Relaxed structures from a DFT study of Si at the coincidence interface of W(001) with TiN(001)

They can include metastable forms and reference structures, such as a clean host or a free molecule. Learned potentials proposed many of the starting structures, and made any amorphous part.

A periodic cell (1 Si and 127 W atoms), relaxed in r2SCAN:
128
Lattice="12.676 0 0 0 12.676 0 0 0 12.676" pbc="T T T"
Si 0 0.001 0
W 3.141 0 0
W 6.338 0 0
W 9.534 0 -0.001
W 0 3.143 0
W 3.167 3.168 0
W 6.337 3.169 0
W 9.508 3.168 0
W 0 6.338 0
W 3.169 6.339 0
W 6.338 6.338 0
W 9.507 6.338 0
W 0 9.534 -0.001
W 3.167 9.509 0
W 6.338 9.508 0
W 9.508 9.509 0
W 1.587 1.588 1.587
W 4.755 1.584 1.583
W 7.92 1.584 1.584
W 11.088 1.589 1.587
W 1.583 4.756 1.583
W 4.751 4.752 1.585
W 7.923 4.752 1.583
W 11.092 4.756 1.582
W 1.583 7.921 1.583
W 4.751 7.925 1.584
W 7.924 7.925 1.583
W 11.092 7.921 1.583
W 1.588 11.089 1.587
W 4.755 11.093 1.583
W 7.92 11.093 1.584
W 11.087 11.088 1.588
W -0.001 0 3.141
W 3.167 0 3.167
W 6.337 0 3.168
W 9.508 0 3.166
W 0 3.168 3.167
W 3.164 3.165 3.164
W 6.338 3.167 3.167
W 9.511 3.165 3.164
W 0 6.338 3.168
W 3.166 6.338 3.166
W 6.337 6.338 3.171
W 9.509 6.338 3.167
W 0 9.509 3.167
W 3.164 9.511 3.165
W 6.337 9.509 3.167
W 9.511 9.512 3.164
W 1.583 1.584 4.755
W 4.751 1.584 4.752
W 7.924 1.584 4.751
W 11.092 1.584 4.755
W 1.584 4.753 4.752
W 4.753 4.754 4.753
W 7.922 4.753 4.753
W 11.091 4.752 4.751
W 1.584 7.925 4.752
W 4.753 7.923 4.753
W 7.922 7.923 4.753
W 11.092 7.925 4.751
W 1.583 11.093 4.755
W 4.751 11.093 4.751
W 7.924 11.093 4.751
W 11.092 11.092 4.755
W 0 0 6.338
W 3.168 0 6.338
W 6.338 0 6.338
W 9.507 0.001 6.337
W 0 3.169 6.338
W 3.167 3.167 6.338
W 6.337 3.173 6.338
W 9.508 3.168 6.337
W 0 6.338 6.338
W 3.172 6.338 6.338
W 6.338 6.338 6.338
W 9.503 6.339 6.338
W 0 9.508 6.338
W 3.167 9.509 6.338
W 6.338 9.504 6.338
W 9.509 9.509 6.337
W 1.583 1.584 7.921
W 4.751 1.584 7.924
W 7.924 1.584 7.924
W 11.092 1.584 7.92
W 1.584 4.752 7.924
W 4.753 4.754 7.922
W 7.923 4.753 7.922
W 11.092 4.752 7.923
W 1.584 7.925 7.924
W 4.753 7.923 7.922
W 7.923 7.923 7.922
W 11.092 7.924 7.923
W 1.583 11.093 7.921
W 4.751 11.093 7.924
W 7.924 11.092 7.924
W 11.092 11.093 7.92
W 0 0.001 9.534
W 3.167 0 9.509
W 6.338 0.001 9.507
W 9.509 0.001 9.508
W 0 3.168 9.508
W 3.164 3.165 9.511
W 6.338 3.168 9.508
W 9.511 3.165 9.51
W 0 6.339 9.507
W 3.167 6.339 9.508
W 6.338 6.338 9.504
W 9.509 6.338 9.509
W 0 9.509 9.508
W 3.164 9.512 9.511
W 6.338 9.509 9.508
W 9.511 9.512 9.511
W 1.588 1.589 11.087
W 4.755 1.584 11.092
W 7.92 1.584 11.092
W 11.088 1.587 11.088
W 1.583 4.756 11.092
W 4.752 4.752 11.092
W 7.924 4.752 11.091
W 11.093 4.755 11.092
W 1.583 7.921 11.093
W 4.752 7.925 11.092
W 7.924 7.925 11.091
W 11.093 7.921 11.092
W 1.588 11.088 11.088
W 4.755 11.093 11.091
W 7.921 11.093 11.092
W 11.089 11.089 11.088

A periodic cell (1 Si and 128 W atoms), relaxed in r2SCAN:
129
Lattice="12.676 0 0 0 12.676 0 0 0 12.676" pbc="T T T"
Si 1.585 1.578 0.001
W 3.242 3.234 0.001
W 6.347 3.158 0
W 9.5 3.158 0.001
W 12.604 3.234 0
W 0.005 6.338 0
W 3.167 6.339 0.001
W 6.341 6.333 0
W 9.506 6.334 0.001
W 0.005 9.493 0
W 3.167 9.493 0
W 6.342 9.498 0
W 9.506 9.499 0.001
W 3.243 12.597 0
W 12.605 12.597 -0.001
W 6.348 12.674 0
W 9.5 12.673 0
W 4.764 1.578 1.613
W 7.924 1.578 1.584
W 11.085 1.577 1.613
W 7.924 4.748 1.585
W 1.586 4.755 1.613
W 4.775 4.767 1.594
W 11.072 4.767 1.594
W 1.585 7.916 1.584
W 4.757 7.916 1.585
W 7.924 7.916 1.581
W 11.091 7.916 1.585
W 1.586 11.077 1.612
W 4.776 11.065 1.594
W 7.924 11.083 1.585
W 11.072 11.065 1.594
W 1.588 1.579 2.162
W 3.237 3.228 3.242
W 6.352 3.166 3.172
W 9.496 3.165 3.173
W 12.612 3.227 3.242
W 3.174 6.343 3.173
W 6.345 6.337 3.168
W 9.502 6.338 3.169
W 12.674 6.343 3.172
W 3.173 9.488 3.172
W 6.345 9.495 3.169
W 9.502 9.494 3.169
W 12.674 9.489 3.172
W 3.237 12.604 3.242
W 12.611 12.605 3.242
W 6.352 12.667 3.172
W 9.496 12.665 3.172
W 1.585 1.579 4.841
W 4.777 1.578 4.775
W 7.924 1.578 4.754
W 11.071 1.577 4.776
W 1.586 4.769 4.775
W 4.78 4.772 4.766
W 7.924 4.753 4.754
W 11.068 4.771 4.766
W 1.585 7.916 4.754
W 4.76 7.916 4.753
W 7.924 7.916 4.752
W 11.087 7.916 4.753
W 1.586 11.064 4.775
W 4.78 11.061 4.766
W 7.924 11.079 4.753
W 11.068 11.061 4.765
W 3.194 3.186 6.338
W 6.353 3.169 6.338
W 9.494 3.169 6.339
W 12.654 3.185 6.339
W 3.177 6.345 6.338
W 6.347 6.339 6.338
W 9.501 6.34 6.338
W 12.671 6.345 6.339
W 3.177 9.487 6.338
W 6.347 9.492 6.338
W 9.501 9.493 6.338
W 12.671 9.487 6.338
W 3.193 12.647 6.338
W 12.654 12.646 6.339
W 6.353 12.663 6.338
W 9.494 12.663 6.339
W 1.586 1.577 7.835
W 4.777 1.578 7.901
W 7.923 1.578 7.923
W 11.071 1.578 7.902
W 1.586 4.768 7.902
W 4.779 4.771 7.911
W 7.923 4.753 7.924
W 11.068 4.771 7.911
W 1.586 7.916 7.923
W 4.761 7.916 7.924
W 7.924 7.916 7.924
W 11.087 7.916 7.923
W 1.586 11.063 7.902
W 4.779 11.061 7.911
W 7.924 11.079 7.923
W 11.068 11.06 7.911
W 3.236 3.227 9.435
W 12.611 3.228 9.435
W 3.236 12.605 9.434
W 12.611 12.604 9.434
W 6.352 3.166 9.504
W 9.496 3.165 9.504
W 3.174 6.343 9.505
W 6.346 6.338 9.508
W 9.502 6.337 9.508
W 12.675 6.343 9.505
W 3.174 9.488 9.504
W 6.346 9.494 9.508
W 9.502 9.495 9.509
W 12.674 9.488 9.504
W 6.351 12.667 9.504
W 9.496 12.666 9.504
W 1.584 1.577 10.516
W 4.763 1.578 11.064
W 7.924 1.578 11.093
W 11.084 1.578 11.064
W 7.924 4.748 11.092
W 1.585 4.754 11.065
W 4.775 4.767 11.082
W 11.072 4.767 11.082
W 1.586 7.916 11.093
W 4.757 7.916 11.092
W 7.924 7.916 11.096
W 11.091 7.916 11.092
W 1.586 11.077 11.064
W 4.775 11.065 11.083
W 7.924 11.083 11.091
W 11.072 11.065 11.083

A periodic cell (36 N, 1 Si, 36 Ti and 70 W atoms), relaxed in r2SCAN with the first 26 atoms held:
143
Lattice="6.3378 6.3378 0 -6.3378 6.3378 0 -0.3245 -0.1591 23.2528" pbc="T T T"
N -2.118 2.062 18.87
N -2.119 6.201 18.91
Ti 0.068 2.067 19.05
Ti -2.116 4.141 18.964
Ti 2.026 4.206 18.97
Ti -4.272 6.193 19.004
Ti 0.036 6.19 19.003
Ti 2.041 8.398 19.037
Ti 0.068 10.536 18.996
N -4.201 4.13 19.093
N -0.037 4.132 19.072
Ti 4.22 6.175 19.131
N -6.37 6.317 19.1
N 2.133 6.314 19.102
N -4.193 8.297 19.132
N -0.04 8.288 19.119
Ti -2.117 8.389 19.137
N -2.12 10.441 19.359
W -0.519 0.673 21.23
W -3.765 3.986 21.232
W -0.496 3.985 21.228
W 2.596 7.008 21.234
W -3.68 7.329 21.275
W -0.574 7.338 21.261
W 2.849 3.907 21.353
W -0.785 10.265 21.368
W -0.259 0.975 1.127
W -3.422 4.134 1.12
W -0.273 4.133 1.116
W 2.891 4.137 1.148
W -3.442 7.287 1.136
W -0.253 7.286 1.136
W 2.901 7.312 1.128
W -0.252 10.476 1.153
W 1.297 2.547 2.701
W -1.866 2.552 2.677
W -5.034 5.718 2.699
W -1.866 5.71 2.68
W 1.301 5.716 2.7
W 4.47 5.725 2.719
W -1.868 8.883 2.734
W 1.309 8.884 2.698
W -0.302 0.967 4.285
W -3.469 4.132 4.284
W -0.296 4.133 4.288
W 2.871 4.132 4.288
W -3.472 7.298 4.293
W -0.3 7.298 4.288
W 2.867 7.303 4.291
W -0.303 10.471 4.287
W -1.902 2.548 5.841
W -1.902 5.717 5.841
W 1.271 2.548 5.875
W -5.084 5.719 5.864
W 1.271 5.715 5.873
W 4.426 5.719 5.89
W -1.912 8.883 5.895
W 1.254 8.882 5.863
W -0.336 0.977 7.438
W -3.53 4.132 7.424
W 2.838 4.131 7.446
W -0.336 7.285 7.438
W -0.368 10.468 7.42
W -0.319 4.132 7.454
W -3.502 7.296 7.462
W 2.835 7.305 7.462
W -1.913 2.579 8.987
W -5.179 5.732 9.016
W -1.914 5.683 8.987
W 1.16 8.871 9.013
W 1.24 2.563 9.086
W 1.24 5.701 9.085
W 4.384 5.745 9.093
W -1.954 8.855 9.095
Si -3.53 4.13 10.148
W 2.76 4.132 10.543
W -0.346 10.467 10.522
W -0.409 1.165 10.563
W -3.529 7.056 10.576
W -0.408 7.095 10.563
W 2.81 7.543 10.575
N -0.004 1.97 12.575
Ti -0.002 4.132 12.609
N 2.188 4.131 12.624
N -4.115 6.293 12.627
N -0.004 6.294 12.578
N 2.223 8.31 12.624
N 0.053 10.468 12.643
Ti -2.049 2.077 12.712
Ti -4.139 4.132 12.714
N -2.045 4.132 12.744
Ti -2.049 6.19 12.718
Ti 2.078 6.179 12.692
Ti -4.259 8.421 12.69
Ti -6.224 6.169 12.759
N 4.289 6.198 12.844
Ti 0.115 8.43 12.756
Ti -2.035 10.468 12.807
N -2.05 8.401 12.853
Ti 0.028 2.009 14.742
N 0.037 4.132 14.721
N -2.073 2.025 14.796
N -4.178 4.133 14.791
Ti -2.079 4.132 14.805
Ti 2.149 4.131 14.799
N -6.297 6.249 14.837
N -2.074 6.238 14.802
N 2.141 6.241 14.819
Ti -4.164 6.27 14.775
Ti 0.026 6.256 14.754
Ti 4.244 6.272 14.783
Ti -2.093 8.334 14.792
Ti 2.172 8.334 14.766
N -4.198 8.363 14.823
N 0.041 8.357 14.839
Ti 0.046 10.468 14.824
N -2.077 10.47 14.877
N 0.027 2.023 16.913
Ti -4.202 4.12 16.895
N -2.095 4.132 16.903
Ti 0.011 4.118 16.89
N 2.128 4.133 16.917
N 0.017 6.247 16.9
N -4.211 6.251 16.91
N 2.117 8.357 16.918
N 0.012 10.469 16.938
Ti -2.092 1.975 16.966
N 4.239 6.225 16.973
Ti -6.348 6.276 16.962
Ti -2.097 6.305 16.956
Ti 2.15 6.272 16.963
Ti -0.019 8.35 16.979
Ti -4.184 8.356 16.985
N -2.1 8.378 16.985
Ti -2.103 10.46 17.014
W -2.153 2.383 22.719
W -2.152 5.562 22.723
W 1.003 5.553 22.746
W 0.999 2.393 22.762
W -5.31 5.548 22.752
W 4.181 5.588 22.84
W 1.034 8.735 22.765
W -2.151 8.702 22.902

A periodic cell (36 N, 1 Si, 36 Ti and 71 W atoms), relaxed in r2SCAN with the first 26 atoms held:
144
Lattice="6.3378 6.3378 0 -6.3378 6.3378 0 -0.3245 -0.1591 23.2528" pbc="T T T"
N -2.118 2.062 18.87
N -2.119 6.201 18.91
Ti 0.068 2.067 19.05
Ti -2.116 4.141 18.964
Ti 2.026 4.206 18.97
Ti -4.272 6.193 19.004
Ti 0.036 6.19 19.003
Ti 2.041 8.398 19.037
Ti 0.068 10.536 18.996
N -4.201 4.13 19.093
N -0.037 4.132 19.072
Ti 4.22 6.175 19.131
N -6.37 6.317 19.1
N 2.133 6.314 19.102
N -4.193 8.297 19.132
N -0.04 8.288 19.119
Ti -2.117 8.389 19.137
N -2.12 10.441 19.359
W -0.519 0.673 21.23
W -3.765 3.986 21.232
W -0.496 3.985 21.228
W 2.596 7.008 21.234
W -3.68 7.329 21.275
W -0.574 7.338 21.261
W 2.849 3.907 21.353
W -0.785 10.265 21.368
W -0.228 0.948 1.114
W -3.39 4.107 1.103
W -0.242 4.106 1.102
W 2.922 4.111 1.135
W -3.411 7.258 1.123
W -0.221 7.259 1.118
W 2.932 7.287 1.116
W -0.218 10.449 1.14
W -1.821 2.515 2.661
W 1.343 2.508 2.681
W -4.988 5.677 2.679
W -1.822 5.674 2.665
W 1.346 5.68 2.676
W 4.516 5.687 2.701
W -1.821 8.845 2.708
W 1.354 8.847 2.684
W -0.241 0.912 4.257
W -3.409 4.082 4.255
W -0.239 4.083 4.259
W 2.929 4.084 4.264
W -3.412 7.247 4.269
W -0.238 7.252 4.259
W 2.929 7.255 4.266
W -0.239 10.421 4.269
W -1.828 2.484 5.823
W 1.342 2.483 5.832
W -5.003 5.652 5.839
W -1.828 5.655 5.823
W 1.346 5.658 5.83
W -1.832 8.822 5.837
W 1.339 8.822 5.85
W 4.506 5.654 5.861
W -0.252 0.891 7.402
W -3.411 4.056 7.397
W -0.235 4.062 7.407
W 2.912 4.072 7.4
W -3.441 7.204 7.417
W -0.231 7.216 7.394
W 2.922 7.232 7.432
W -0.25 10.402 7.406
W -1.849 8.786 8.871
W -1.801 2.494 8.962
W 1.308 2.484 9.005
W -5.054 5.58 9.006
W -1.799 5.608 8.973
W 1.33 5.614 9.014
W 1.335 8.818 9.034
W 4.496 5.652 9.063
W -0.282 1.107 10.521
W -3.109 4.043 10.517
W 2.805 4.03 10.54
W -3.588 7.009 10.52
W -0.249 7.044 10.531
W 2.895 7.347 10.528
W -0.281 10.336 10.57
Si -1.963 8.613 11.326
N -0.042 2.001 12.54
N -2.179 4.146 12.51
Ti -0.018 4.158 12.537
N 2.142 4.161 12.625
N -0.034 6.32 12.589
Ti -2.101 2.075 12.684
Ti 2.002 2.096 12.686
Ti -2.105 6.191 12.669
Ti 2.02 6.196 12.7
N -4.185 6.342 12.7
N 2.157 8.329 12.67
N 0.01 10.526 12.731
Ti -4.294 4.227 12.814
Ti -6.27 6.221 12.819
N 4.224 6.275 12.798
Ti 0.15 8.454 12.833
Ti -2.062 10.659 12.876
N -2.073 8.457 13.031
Ti -2.119 4.143 14.729
N -0.006 4.161 14.686
Ti -0.017 2.047 14.754
N -2.103 2.062 14.786
Ti 2.107 4.147 14.812
N -4.215 4.168 14.836
Ti -4.171 6.328 14.818
N -2.105 6.256 14.793
Ti -0.021 6.273 14.756
N 2.102 6.265 14.833
Ti 4.201 6.337 14.829
N -4.242 8.398 14.836
Ti 2.164 8.357 14.812
N -6.333 6.286 14.863
Ti -2.123 8.387 14.917
N 0.018 8.383 14.888
N -2.114 10.521 14.925
Ti -0.005 10.493 14.883
N 0.009 2.044 16.916
Ti -4.209 4.136 16.914
N -2.109 4.15 16.879
Ti -0.017 4.132 16.887
N 2.106 4.149 16.923
N -4.225 6.268 16.926
N -0.001 6.256 16.902
N 2.103 8.372 16.937
Ti -2.106 2.005 16.958
N 4.224 6.247 16.979
Ti -6.364 6.3 16.964
Ti -2.107 6.301 16.965
Ti 2.13 6.281 16.97
Ti -4.21 8.376 17.005
N -2.115 8.388 17.014
Ti -0.023 8.359 16.994
Ti -2.122 10.49 17.038
N -0.003 10.489 16.964
W -2.135 2.369 22.711
W -5.294 5.536 22.741
W -2.134 5.549 22.715
W 1.022 5.537 22.737
W 1.014 2.38 22.755
W 4.198 5.579 22.832
W 1.052 8.721 22.758
W -2.136 8.689 22.89

A periodic cell (36 N, 1 Si, 36 Ti and 71 W atoms), relaxed in r2SCAN with the first 26 atoms held:
144
Lattice="6.3378 6.3378 0 -6.3378 6.3378 0 -0.3245 -0.1591 23.2528" pbc="T T T"
N -2.118 2.062 18.87
N -2.119 6.201 18.91
Ti 0.068 2.067 19.05
Ti -2.116 4.141 18.964
Ti 2.026 4.206 18.97
Ti -4.272 6.193 19.004
Ti 0.036 6.19 19.003
Ti 2.041 8.398 19.037
Ti 0.068 10.536 18.996
N -4.201 4.13 19.093
N -0.037 4.132 19.072
Ti 4.22 6.175 19.131
N -6.37 6.317 19.1
N 2.133 6.314 19.102
N -4.193 8.297 19.132
N -0.04 8.288 19.119
Ti -2.117 8.389 19.137
N -2.12 10.441 19.359
W -0.519 0.673 21.23
W -3.765 3.986 21.232
W -0.496 3.985 21.228
W 2.596 7.008 21.234
W -3.68 7.329 21.275
W -0.574 7.338 21.261
W 2.849 3.907 21.353
W -0.785 10.265 21.368
W -0.215 0.975 1.115
W -3.377 4.135 1.105
W -0.229 4.134 1.107
W 2.936 4.138 1.14
W -3.397 7.286 1.125
W -0.208 7.288 1.123
W 2.945 7.315 1.116
W -0.205 10.476 1.141
W 1.361 2.548 2.681
W -1.801 2.554 2.659
W -4.968 5.718 2.687
W -1.802 5.712 2.664
W 1.365 5.719 2.679
W 4.536 5.726 2.703
W -1.802 8.884 2.718
W 1.374 8.887 2.686
W -0.215 0.964 4.263
W -3.384 4.134 4.26
W -0.213 4.134 4.265
W 2.956 4.134 4.271
W -3.386 7.3 4.27
W -0.214 7.304 4.266
W 2.953 7.305 4.268
W -0.215 10.472 4.276
W -1.799 2.545 5.821
W 1.379 2.545 5.834
W -1.8 5.724 5.821
W 1.378 5.723 5.833
W -4.973 5.715 5.857
W 4.541 5.715 5.869
W -1.797 8.891 5.874
W 1.365 8.891 5.856
W -0.208 0.945 7.409
W -3.395 4.134 7.403
W -0.195 4.135 7.398
W 2.977 4.134 7.413
W -3.385 7.3 7.411
W -0.209 7.322 7.41
W 2.953 7.306 7.412
W -0.222 10.47 7.436
W -1.805 2.53 8.937
W -1.807 5.738 8.937
W 1.408 2.515 8.99
W 1.408 5.754 8.989
W -4.978 5.694 9.061
W 4.536 5.729 9.082
W -1.802 8.877 9.085
W 1.359 8.914 9.061
Si -0.206 4.135 10.085
W -0.255 1.176 10.534
W -3.059 4.133 10.523
W 2.823 4.135 10.531
W -0.256 7.088 10.533
W -0.217 10.473 10.544
W -3.436 7.165 10.553
W 2.904 7.442 10.553
N -0.044 1.975 12.586
N -2.191 4.133 12.564
N 2.13 4.132 12.621
N -0.043 6.29 12.59
Ti -2.109 2.044 12.703
Ti -0.03 4.135 12.702
Ti -2.111 6.222 12.708
Ti 2.044 6.192 12.719
N -4.196 6.311 12.686
N 2.142 8.294 12.685
Ti -4.296 8.41 12.717
N -0.024 10.469 12.696
Ti -4.307 4.132 12.784
Ti -6.322 6.186 12.78
Ti 0.018 8.413 12.776
Ti -2.084 10.468 12.8
N 4.233 6.204 12.855
N -2.105 8.396 12.862
Ti -2.143 4.132 14.744
N -2.121 2.027 14.795
Ti -0.014 2.012 14.758
N -4.236 4.134 14.825
N -0.019 4.133 14.767
Ti 2.108 4.132 14.826
N -2.121 6.237 14.799
N 2.096 6.24 14.833
Ti -4.205 6.275 14.807
Ti -0.017 6.255 14.769
Ti 4.188 6.279 14.809
Ti -2.15 8.327 14.815
Ti 2.132 8.33 14.799
N -4.243 8.365 14.838
N -6.35 6.252 14.855
N -0.012 8.354 14.857
N -2.126 10.471 14.887
Ti -0.016 10.468 14.86
N 0.005 2.025 16.921
Ti -4.222 4.119 16.911
N -2.121 4.133 16.887
Ti -0.024 4.12 16.871
N 2.105 4.133 16.928
N -4.234 6.25 16.921
N -0.005 6.247 16.909
N 2.094 8.358 16.929
Ti -2.109 1.988 16.965
N 4.22 6.226 16.979
Ti -6.374 6.278 16.971
Ti -2.115 6.292 16.954
Ti 2.129 6.271 16.971
Ti -0.045 8.349 16.988
Ti -4.205 8.359 16.992
N -2.12 8.376 16.991
Ti -2.122 10.461 17.028
N -0.012 10.471 16.953
W -2.128 2.385 22.711
W -5.286 5.551 22.744
W -2.127 5.563 22.714
W 1.027 5.551 22.739
W 1.021 2.394 22.755
W 4.204 5.591 22.831
W 1.057 8.734 22.757
W -2.13 8.702 22.895

A periodic cell (36 N, 1 Si, 36 Ti and 71 W atoms), relaxed in r2SCAN with the first 26 atoms held:
144
Lattice="6.3378 6.3378 0 -6.3378 6.3378 0 -0.3245 -0.1591 23.2528" pbc="T T T"
N -2.118 2.062 18.87
N -2.119 6.201 18.91
Ti 0.068 2.067 19.05
Ti -2.116 4.141 18.964
Ti 2.026 4.206 18.97
Ti -4.272 6.193 19.004
Ti 0.036 6.19 19.003
Ti 2.041 8.398 19.037
Ti 0.068 10.536 18.996
N -4.201 4.13 19.093
N -0.037 4.132 19.072
Ti 4.22 6.175 19.131
N -6.37 6.317 19.1
N 2.133 6.314 19.102
N -4.193 8.297 19.132
N -0.04 8.288 19.119
Ti -2.117 8.389 19.137
N -2.12 10.441 19.359
W -0.519 0.673 21.23
W -3.765 3.986 21.232
W -0.496 3.985 21.228
W 2.596 7.008 21.234
W -3.68 7.329 21.275
W -0.574 7.338 21.261
W 2.849 3.907 21.353
W -0.785 10.265 21.368
W -0.227 1.003 1.111
W -3.391 4.163 1.103
W -0.242 4.161 1.103
W 2.922 4.166 1.135
W -3.41 7.313 1.125
W -0.22 7.314 1.121
W 2.932 7.342 1.113
W -0.218 10.504 1.139
W -1.821 2.591 2.661
W 1.342 2.587 2.677
W -4.987 5.757 2.685
W -1.821 5.751 2.665
W 1.348 5.758 2.679
W 4.518 5.765 2.692
W -1.821 8.924 2.716
W 1.355 8.927 2.678
W -0.238 1.016 4.256
W -3.409 4.184 4.254
W -0.238 4.185 4.259
W 2.93 4.183 4.264
W -3.41 7.35 4.268
W -0.238 7.356 4.259
W 2.928 7.357 4.267
W -0.239 10.522 4.268
W -1.828 2.612 5.824
W 1.347 2.609 5.83
W -1.826 5.783 5.822
W 1.343 5.785 5.832
W 4.507 5.783 5.833
W 1.336 8.952 5.838
W -4.998 5.782 5.851
W -1.831 8.951 5.866
W -0.23 1.05 7.394
W -3.41 4.211 7.397
W -0.234 4.206 7.405
W 2.912 4.194 7.4
W -3.415 7.373 7.43
W -0.25 7.376 7.402
W 2.898 7.401 7.418
W -0.25 10.538 7.405
W 4.491 5.817 8.869
W -1.797 2.66 8.973
W 1.332 2.651 9.014
W -5.003 5.785 9.034
W -1.802 5.774 8.959
W 1.309 5.781 9.005
W 1.285 9.025 9.005
W -1.842 8.95 9.065
W -0.247 1.223 10.531
W -3.103 4.224 10.517
W 2.806 4.235 10.542
W -0.282 7.158 10.522
W -3.449 7.254 10.527
W 2.752 7.597 10.52
W -0.282 10.602 10.57
Si 4.376 5.989 11.323
N -2.176 4.121 12.51
Ti -0.017 4.109 12.541
N -0.042 6.266 12.543
N -0.033 1.946 12.585
N 2.143 4.103 12.625
Ti -2.104 2.075 12.668
Ti -2.101 6.193 12.69
Ti 2.003 6.17 12.687
N -4.177 6.279 12.669
N 2.154 8.264 12.699
Ti -4.316 8.406 12.698
N 0.012 10.414 12.731
Ti -4.291 4.04 12.815
Ti -6.186 6.148 12.834
N -2.11 8.328 12.808
Ti 0.073 8.381 12.816
Ti -2.059 10.28 12.874
N 4.266 6.148 13.027
Ti -0.015 1.994 14.745
Ti -2.119 4.122 14.73
N -0.004 4.107 14.687
N -2.103 2.01 14.789
N -4.214 4.1 14.836
Ti 2.11 4.12 14.813
Ti -4.174 6.248 14.819
N -2.102 6.205 14.79
Ti -0.016 6.22 14.764
N 2.098 6.208 14.832
N -4.235 8.341 14.837
Ti -2.137 8.272 14.838
Ti 2.167 8.279 14.811
N -6.318 6.225 14.885
Ti 4.216 6.22 14.909
N 0.006 8.322 14.865
N -2.112 10.422 14.925
Ti -0.004 10.449 14.884
N 0.01 2.015 16.914
Ti -4.209 4.104 16.914
N -2.108 4.119 16.88
Ti -0.015 4.108 16.886
N 2.107 4.118 16.922
N -4.224 6.237 16.928
N -0.001 6.227 16.904
Ti -2.11 6.275 16.947
N 2.104 8.341 16.934
Ti -2.101 1.981 16.974
N 4.225 6.217 17.002
Ti -6.35 6.27 16.979
Ti 2.122 6.254 16.984
Ti -4.204 8.349 16.991
Ti -0.034 8.329 16.98
N -2.115 8.356 16.991
Ti -2.121 10.431 17.038
N -0.002 10.453 16.964
W -2.135 2.399 22.712
W -5.291 5.565 22.746
W -2.133 5.578 22.715
W 1.02 5.566 22.74
W 1.015 2.407 22.752
W 4.198 5.605 22.827
W 1.05 8.749 22.753
W -2.136 8.715 22.895

A periodic cell (36 N, 1 Si, 36 Ti and 70 W atoms), relaxed in r2SCAN with the first 26 atoms held:
143
Lattice="6.3378 6.3378 0 -6.3378 6.3378 0 -0.3245 -0.1591 23.2528" pbc="T T T"
N -2.118 2.062 18.87
N -2.119 6.201 18.91
Ti 0.068 2.067 19.05
Ti -2.116 4.141 18.964
Ti 2.026 4.206 18.97
Ti -4.272 6.193 19.004
Ti 0.036 6.19 19.003
Ti 2.041 8.398 19.037
Ti 0.068 10.536 18.996
N -4.201 4.13 19.093
N -0.037 4.132 19.072
Ti 4.22 6.175 19.131
N -6.37 6.317 19.1
N 2.133 6.314 19.102
N -4.193 8.297 19.132
N -0.04 8.288 19.119
Ti -2.117 8.389 19.137
N -2.12 10.441 19.359
W -0.519 0.673 21.23
W -3.765 3.986 21.232
W -0.496 3.985 21.228
W 2.596 7.008 21.234
W -3.68 7.329 21.275
W -0.574 7.338 21.261
W 2.849 3.907 21.353
W -0.785 10.265 21.368
W -0.206 0.988 1.127
W -3.367 4.149 1.117
W -0.219 4.147 1.121
W -3.387 7.3 1.144
W -0.198 7.301 1.133
W 2.956 7.328 1.13
W 2.946 4.153 1.151
W -0.195 10.49 1.155
W -1.787 2.573 2.683
W 1.375 2.568 2.703
W -4.954 5.737 2.703
W -1.788 5.732 2.686
W 1.38 5.739 2.7
W 4.551 5.747 2.721
W -1.786 8.905 2.732
W 1.388 8.907 2.704
W -0.196 0.99 4.282
W -3.364 4.16 4.279
W -0.194 4.158 4.293
W 2.975 4.16 4.288
W -3.366 7.327 4.307
W -0.194 7.329 4.284
W 2.973 7.331 4.294
W -0.195 10.499 4.297
W -1.773 2.579 5.86
W 1.398 2.579 5.864
W -4.942 5.754 5.874
W -1.773 5.751 5.851
W 1.399 5.751 5.864
W 4.563 5.751 5.892
W -1.777 8.92 5.882
W 1.393 8.921 5.879
W -0.184 0.998 7.434
W -3.352 4.169 7.43
W 2.988 4.174 7.433
W -0.178 7.342 7.43
W -0.185 10.513 7.442
W -0.175 4.166 7.452
W -3.353 7.343 7.484
W 2.982 7.344 7.464
W -1.747 2.603 9.027
W -1.734 5.737 9.004
W 1.397 5.75 9.038
W 1.388 2.615 9.053
W -4.944 5.744 9.06
W 4.563 5.777 9.09
W -1.74 8.948 9.056
W 1.392 8.95 9.073
Si -3.308 7.324 10.314
W -0.196 1.165 10.537
W -3.085 4.192 10.53
W 2.858 4.203 10.534
W -0.185 7.115 10.533
W -0.171 10.525 10.542
W 2.917 7.456 10.566
N -0.027 1.945 12.542
N -2.213 4.149 12.514
Ti -0.036 4.125 12.526
N -0.076 6.29 12.529
N 2.132 4.1 12.569
Ti -2.214 6.283 12.622
Ti -4.219 8.299 12.627
Ti -2.103 2.059 12.658
Ti 2.024 6.175 12.681
N 2.138 8.276 12.668
N -0.04 10.455 12.711
Ti -4.332 4.137 12.816
Ti -6.359 6.163 12.837
N 4.218 6.199 12.839
Ti -0.029 8.408 12.807
Ti -2.091 10.448 12.822
N -4.301 6.207 12.859
N -2.119 8.382 12.867
Ti -0.019 2.014 14.721
Ti -2.14 4.127 14.7
N -0.026 4.125 14.656
Ti -0.037 6.237 14.711
N -2.126 2.027 14.772
N -4.246 4.117 14.836
Ti 2.088 4.112 14.764
N -2.126 6.222 14.759
N 2.073 6.223 14.81
Ti -4.219 6.264 14.844
Ti 4.157 6.28 14.796
Ti -2.164 8.322 14.838
Ti 2.132 8.307 14.778
N -4.261 8.36 14.801
N -6.368 6.242 14.871
N -0.022 8.34 14.85
N -2.142 10.46 14.882
Ti -0.033 10.452 14.884
N -0.001 2.027 16.905
Ti -4.217 4.107 16.918
N -2.119 4.131 16.869
Ti -0.027 4.118 16.865
N 2.093 4.127 16.908
N -4.24 6.246 16.942
N -0.012 6.235 16.89
N 2.09 8.349 16.923
Ti -2.114 1.986 16.96
N 4.211 6.224 16.974
Ti -6.39 6.282 16.968
Ti -2.116 6.285 16.959
Ti 2.12 6.264 16.961
Ti -0.047 8.333 16.974
Ti -4.214 8.357 16.996
N -2.128 8.369 16.988
Ti -2.137 10.457 17.018
N -0.02 10.463 16.962
W -2.123 2.391 22.722
W -2.121 5.57 22.725
W 1.027 2.401 22.765
W -5.28 5.56 22.753
W 1.033 5.558 22.75
W 4.211 5.597 22.84
W 1.061 8.742 22.766
W -2.125 8.709 22.902
